Relaxed surfaces of NiCu2Sn2In4 (P-3m1)

Miller indices refer to the conventional cell with roughly a = 4.4 Å, c = 10.8 Å. A slab's termination, or an adsorbate's site, needn't be the most stable one. Unless it was free, the lattice is the bulk crystal's, which may come from another functional.

A (0001) slab (2 Cu, 4 In, 1 Ni and 2 Sn atoms), relaxed in r2SCAN:
9
Lattice="4.4528 0 0 -2.2264 3.8562 0 0 0 23.3457" pbc="T T F"
In 0 2.571 7.054
Cu 2.226 1.285 8.125
Sn 0 0 9.018
In 2.226 1.285 10.846
Ni 0 0 11.673
In 0 2.571 12.5
Sn 0 0 14.328
Cu 0 2.571 15.221
In 2.226 1.285 16.292

A (0001) slab with CO2H added as an adsorbate (1 C, 6 Cu, 1 H, 12 In, 3 Ni, 2 O and 6 Sn atoms), relaxed in r2SCAN with the first 15 atoms held:
31
Lattice="0 7.7124 0 -6.6791 3.8562 0 0 0 23.3457" pbc="T T F"
In -4.453 2.571 5.804
In 0 2.571 5.804
In -2.226 6.427 5.804
Cu -2.226 1.285 6.875
Cu -4.453 5.142 6.875
Cu 0 5.142 6.875
Sn 0 0 7.768
Sn -2.226 3.856 7.768
Sn -4.453 7.712 7.768
In -2.226 1.285 9.596
In -4.453 5.142 9.596
In 0 5.142 9.596
Ni 0 0 10.423
Ni -2.226 3.856 10.423
Ni -4.453 7.712 10.423
In -4.448 2.575 11.246
In -0.012 2.564 11.229
In -2.221 6.429 11.246
Sn -2.123 3.849 13.035
Sn -6.634 3.948 13.033
Sn -4.573 7.643 13.035
Cu -4.449 2.594 13.943
Cu -2.203 6.419 13.945
Cu -6.619 6.461 14.242
In -2.38 8.91 14.791
In -4.239 5.045 15.057
In -6.655 9.233 15.058
C -0.255 2.431 16.183
O -1.262 1.856 16.656
O -6.076 6.78 17.102
H -6.443 6.572 17.982

A (0001) slab with CO2H added as an adsorbate (1 C, 6 Cu, 1 H, 12 In, 3 Ni, 2 O and 6 Sn atoms), relaxed in r2SCAN with the first 15 atoms held:
31
Lattice="0 7.7124 0 -6.6791 3.8562 0 0 0 23.3457" pbc="T T F"
In -4.453 2.571 5.804
In 0 2.571 5.804
In -2.226 6.427 5.804
Cu -2.226 1.285 6.875
Cu -4.453 5.142 6.875
Cu 0 5.142 6.875
Sn 0 0 7.768
Sn -2.226 3.856 7.768
Sn -4.453 7.712 7.768
In -2.226 1.285 9.596
In -4.453 5.142 9.596
In 0 5.142 9.596
Ni 0 0 10.423
Ni -2.226 3.856 10.423
Ni -4.453 7.712 10.423
In -4.453 2.58 11.164
In -6.672 6.424 11.163
In -2.232 6.424 11.17
Sn -2.224 3.852 13.073
Sn -4.455 7.722 13.075
Sn -0.005 7.711 13.074
Cu -0.029 2.591 13.866
Cu -2.203 6.444 13.883
Cu -4.451 10.249 13.877
In -4.451 5.146 14.709
In -2.208 1.286 15.045
In -0.008 5.146 15.034
C -4.682 4.949 16.926
O -5.727 4.859 17.513
O -3.485 4.909 17.559
H -3.666 4.799 18.511

A (0001) slab with CO2H added as an adsorbate (1 C, 6 Cu, 1 H, 12 In, 3 Ni, 2 O and 6 Sn atoms), relaxed in r2SCAN with the first 15 atoms held:
31
Lattice="0 7.7124 0 -6.6791 3.8562 0 0 0 23.3457" pbc="T T F"
In -4.453 2.571 5.804
In 0 2.571 5.804
In -2.226 6.427 5.804
Cu -2.226 1.285 6.875
Cu -4.453 5.142 6.875
Cu 0 5.142 6.875
Sn 0 0 7.768
Sn -2.226 3.856 7.768
Sn -4.453 7.712 7.768
In -2.226 1.285 9.596
In -4.453 5.142 9.596
In 0 5.142 9.596
Ni 0 0 10.423
Ni -2.226 3.856 10.423
Ni -4.453 7.712 10.423
In -4.446 2.585 11.207
In -6.665 6.419 11.199
In -2.239 6.415 11.204
Sn -0.042 0.035 13.013
Sn -4.506 7.723 13.019
Sn -2.096 3.778 13.097
Cu -2.181 6.419 13.909
Cu -4.43 10.238 13.91
Cu -6.649 6.405 14.034
In -4.355 5.074 14.62
In -2.444 8.838 15.139
In -6.653 9.283 15.158
O -0.06 2.639 16.13
O -4.881 5.373 16.738
C -5.934 6.02 16.972
H -6.177 6.181 18.034

A (0001) slab with CO2H added as an adsorbate (1 C, 6 Cu, 1 H, 12 In, 3 Ni, 2 O and 6 Sn atoms), relaxed in r2SCAN with the first 15 atoms held:
31
Lattice="0 7.7124 0 -6.6791 3.8562 0 0 0 23.3457" pbc="T T F"
In -4.453 2.571 5.804
In 0 2.571 5.804
In -2.226 6.427 5.804
Cu -2.226 1.285 6.875
Cu -4.453 5.142 6.875
Cu 0 5.142 6.875
Sn 0 0 7.768
Sn -2.226 3.856 7.768
Sn -4.453 7.712 7.768
In -2.226 1.285 9.596
In -4.453 5.142 9.596
In 0 5.142 9.596
Ni 0 0 10.423
Ni -2.226 3.856 10.423
Ni -4.453 7.712 10.423
In -4.452 2.582 11.158
In -6.676 6.419 11.175
In -2.23 6.418 11.173
Sn -2.218 3.833 13.08
Sn -4.45 7.725 13.06
Sn -0.007 7.688 13.078
Cu -4.45 10.242 13.849
Cu -0.025 2.563 13.879
Cu -2.198 6.418 13.874
In -4.456 5.179 14.755
In -6.668 8.97 15.054
In -2.231 8.969 15.054
O -4.511 4.152 16.785
O -4.377 6.357 16.792
C -4.442 5.259 17.393
H -4.439 5.246 18.492

A (0001) slab (6 Cu, 12 In, 3 Ni and 6 Sn atoms), relaxed in r2SCAN with the first 15 atoms held:
27
Lattice="0 7.7124 0 -6.6791 3.8562 0 0 0 23.3457" pbc="T T F"
In -4.453 2.571 5.804
In 0 2.571 5.804
In -2.226 6.427 5.804
Cu -2.226 1.285 6.875
Cu -4.453 5.142 6.875
Cu 0 5.142 6.875
Sn 0 0 7.768
Sn -2.226 3.856 7.768
Sn -4.453 7.712 7.768
In -2.226 1.285 9.596
In -4.453 5.142 9.596
In 0 5.142 9.596
Ni 0 0 10.423
Ni -2.226 3.856 10.423
Ni -4.453 7.712 10.423
In -4.453 2.571 11.246
In 0 2.571 11.245
In -2.227 6.427 11.246
Sn 0 0 13.068
Sn -2.227 3.856 13.068
Sn -4.453 7.712 13.068
Cu -4.453 2.571 13.961
Cu 0 2.571 13.961
Cu -2.226 6.427 13.961
In -2.227 1.286 15.044
In -4.453 5.142 15.047
In -0.001 5.142 15.043
